Relaxed surfaces of Ag2CdGeSe2Te2 (C2)

Miller indices refer to the conventional cell with roughly a = 8.8 Å, b = 12.1 Å, c = 6.2 Å, beta = 135.0°. A slab's termination, or an adsorbate's site, needn't be the most stable one. Unless it was free, the lattice is the bulk crystal's, which may come from another functional.

A (11-1) slab (6 Ag, 3 Cd, 3 Ge, 6 Se and 6 Te atoms), relaxed in r2SCAN with the first 10 atoms held:
24
Lattice="6.2269 0 0 3.0896 6.7507 0 0 0 30.2239" pbc="T T F"
Se 4.828 5.734 11.859
Ag 3.137 3.764 12.782
Te 4.733 1.627 13.565
Ag 6.251 6.141 14.041
Se 7.674 4.108 14.93
Ge 6.275 2.257 15.558
Te 1.59 0.255 16.158
Cd 3.161 4.752 16.878
Se 4.875 2.779 17.442
Ag 3.185 0.809 18.365
Te 5.258 4.653 7.579
Ag 3.082 5.938 8.284
Ag 3.515 3.011 8.818
Se 4.425 0.491 9.423
Ge 6.19 5.276 9.942
Te 1.515 3.271 10.591
Cd 6.269 0.96 11.357
Te 7.843 5.392 19.106
Ag 5.984 3.423 19.882
Se 1.334 1.311 20.228
Ge 3.124 6.184 21.105
Cd 3.453 1.843 21.642
Te 4.632 4.318 22.059
Se 4.92 0.108 22.86

A (11-1) slab (12 Ag, 6 Cd, 6 Ge, 12 Se and 12 Te atoms), relaxed in r2SCAN with the first 24 atoms held:
48
Lattice="6.2269 0 0 -0.0478 13.5015 0 0 0 31.1469" pbc="T T F"
Se 4.828 5.734 11.859
Se 1.69 12.484 11.859
Ag 3.137 3.764 12.782
Ag 0 10.514 12.782
Te 4.733 1.627 13.565
Te 1.596 8.378 13.565
Ag 0.024 6.141 14.041
Ag 3.113 12.892 14.041
Se 1.447 4.108 14.93
Se 4.537 10.859 14.93
Ge 0.048 2.257 15.558
Ge 3.137 9.007 15.558
Te 1.59 0.255 16.158
Te 4.679 7.005 16.158
Cd 3.161 4.752 16.878
Cd 0.024 11.502 16.878
Se 4.875 2.779 17.442
Se 1.738 9.53 17.442
Ag 3.185 0.809 18.365
Ag 0.048 7.56 18.365
Te 1.643 5.423 19.147
Te 4.733 12.174 19.147
Ag 0.072 3.186 19.623
Ag 3.161 9.937 19.623
Te 5.045 4.771 7.674
Te 2.056 11.267 7.696
Ag 6.141 12.598 8.375
Ag 3.473 3.041 8.891
Ag 0.485 9.451 9.002
Se 1.456 7.045 9.277
Se 4.372 0.449 9.424
Ge 6.165 5.302 9.853
Ge 3.086 11.95 9.968
Te 1.462 3.28 10.65
Te 4.608 9.942 10.647
Cd 0.043 0.96 11.245
Cd 3.077 7.607 11.228
Se 4.505 7.818 20.414
Se 1.534 1.132 20.453
Ge 3.241 5.872 21.141
Ge 0.173 12.702 21.066
Cd 3.689 1.624 21.787
Te 1.333 10.485 21.805
Te 4.914 4.07 21.944
Cd 0.335 7.704 21.858
Ag 3.532 11.682 22.524
Se 5.229 13.424 23.035
Se 2.118 6.485 23.111

A (110) slab (6 Ag, 3 Cd, 3 Ge, 6 Se and 6 Te atoms), relaxed in r2SCAN with the first 11 atoms held:
24
Lattice="6.3162 0 0 -3.1345 6.73 0 0 0 30.2623" pbc="T T F"
Ag 0.047 2.913 12.022
Te 1.75 4.995 12.72
Cd 3.205 0.44 13.312
Se 4.639 2.54 14.137
Ge 3.229 4.383 14.766
Te -1.609 6.411 15.434
Ag 0.071 1.969 16.026
Se 1.819 3.845 16.637
Ag 0.094 5.794 17.542
Te 4.932 1.146 18.241
Cd 3.252 3.321 18.832
Te 1.763 2.057 7.18
Cd 0.463 4.089 8.466
Se 1.487 6.497 8.507
Ge 3.14 1.477 9.222
Te 4.556 3.549 10.03
Ag 3.114 5.913 10.425
Se 1.758 0.953 11.16
Se -1.615 5.437 19.621
Ge 0.124 0.555 20.276
Te 1.454 2.706 20.997
Ag 0.423 5.342 21.119
Ag 3.516 1.393 21.941
Se 2.306 6.592 22.329

A (130) slab (8 Ag, 4 Cd, 4 Ge, 8 Se and 8 Te atoms), relaxed in r2SCAN with the first 12 atoms held:
32
Lattice="6.3162 0 0 -3.0874 11.0832 0 0 0 27.3778" pbc="T T F"
Cd 3.252 9.013 11.255
Te -1.384 6.832 11.825
Ag 3.229 4.679 12.256
Se 4.953 2.538 12.443
Ag 3.205 0.607 12.847
Te 1.573 9.412 13.474
Ge 0.094 7.321 13.904
Se 1.504 5.41 14.277
Cd 0.071 3.177 14.607
Te 1.75 0.996 15.178
Ag 3.276 9.926 15.609
Se -1.316 7.786 15.795
Se 4.581 6.056 7.293
Ge -2.231 8.264 8.07
Te 5.112 1.637 8.338
Cd 3.635 3.974 8.556
Se 1.841 8.301 9.082
Ag -0.152 6.49 9.345
Ag 0.599 10.653 9.474
Te 1.432 4.28 10.168
Ge 0.076 2.072 10.554
Se 1.488 0.15 10.883
Ag 2.885 6.224 16.373
Te 4.538 3.722 16.697
Ge 3.295 1.477 17.233
Se 1.552 10.636 17.567
Cd 0.063 8.399 18.082
Ag 0.252 2.94 18.174
Te 2.193 6.742 18.928
Ag -2.521 10.927 18.883
Se 2.176 1.838 19.278
Te -2.118 8.445 19.898
